Relaxed structures: I4/mmm MoSi2(001) on R-3m NaHF2(01-12)

10 cells of MoSi2(001) on 6 of NaHF2(01-12), with [3-10] along [01-1-1]; the film is strained by −0.4% and −1.8% in the plane and +0.7% along its normal. The learned potential PET-MAD placed the film on the substrate, for up to three pairs of terminations. DFT then relaxed up to 6 Å on each side of the interface, with the rest of the substrate held and the rest of the film rigid, and the same atoms of each slab alone.

The strained slab of I4/mmm MoSi2(001) alone (30 Mo and 60 Si atoms), relaxed in r2SCAN+rVV10:
90
Lattice="0 9.9352 0 -10.0773 0 0 0 0 24" pbc="T T F"
Si -5.149 0.975 6.895
Si -2.126 1.968 6.895
Si -9.18 2.962 6.895
Si -6.157 3.955 6.895
Si -3.134 4.949 6.895
Si -0.11 5.943 6.895
Si -7.164 6.936 6.895
Si -4.141 7.93 6.895
Si -1.118 8.923 6.895
Si -8.172 9.917 6.895
Mo -0.111 0.975 8.101
Mo -7.165 1.968 8.101
Mo -4.141 2.962 8.101
Mo -1.118 3.955 8.101
Mo -8.172 4.949 8.101
Mo -5.149 5.942 8.101
Mo -2.126 6.936 8.101
Mo -9.18 7.929 8.101
Mo -6.157 8.923 8.101
Mo -3.134 9.916 8.101
Si -5.149 0.975 9.39
Si -2.126 1.968 9.39
Si -9.18 2.962 9.39
Si -6.157 3.955 9.39
Si -3.133 4.949 9.39
Si -0.11 5.942 9.39
Si -7.164 6.936 9.39
Si -4.141 7.929 9.39
Si -1.118 8.923 9.39
Si -8.172 9.917 9.39
Si -0.11 0.975 10.695
Si -7.164 1.968 10.695
Si -4.141 2.962 10.695
Si -1.117 3.955 10.695
Si -8.171 4.949 10.695
Si -5.148 5.942 10.695
Si -2.125 6.936 10.695
Si -9.179 7.929 10.695
Si -6.156 8.923 10.695
Si -3.133 9.916 10.695
Mo -5.148 0.975 12.002
Mo -2.125 1.968 12.002
Mo -9.179 2.962 12.002
Mo -6.156 3.955 12.002
Mo -3.133 4.949 12.002
Mo -0.109 5.942 12.002
Mo -7.163 6.936 12.002
Mo -4.14 7.929 12.002
Mo -1.117 8.923 12.002
Mo -8.171 9.916 12.002
Si -0.11 0.974 13.281
Si -7.164 1.968 13.281
Si -4.141 2.961 13.281
Si -1.118 3.955 13.281
Si -8.172 4.948 13.281
Si -5.149 5.942 13.281
Si -2.126 6.935 13.281
Si -9.18 7.929 13.281
Si -6.157 8.922 13.281
Si -3.133 9.916 13.281
Si -5.147 0.974 14.591
Si -2.124 1.967 14.591
Si -9.178 2.961 14.591
Si -6.154 3.954 14.591
Si -3.131 4.948 14.591
Si -0.108 5.941 14.591
Si -7.162 6.935 14.591
Si -4.139 7.928 14.591
Si -1.116 8.922 14.591
Si -8.17 9.915 14.591
Mo -0.108 0.974 15.844
Mo -7.163 1.968 15.844
Mo -4.139 2.961 15.844
Mo -1.116 3.955 15.844
Mo -8.17 4.948 15.844
Mo -5.147 5.942 15.844
Mo -2.124 6.935 15.844
Mo -9.178 7.929 15.844
Mo -6.155 8.922 15.844
Mo -3.132 9.916 15.844
Si -5.145 0.973 17.105
Si -2.122 1.966 17.105
Si -9.176 2.96 17.105
Si -6.153 3.953 17.105
Si -3.13 4.947 17.105
Si -0.107 5.94 17.105
Si -7.161 6.934 17.105
Si -4.138 7.927 17.105
Si -1.114 8.921 17.105
Si -8.168 9.914 17.105
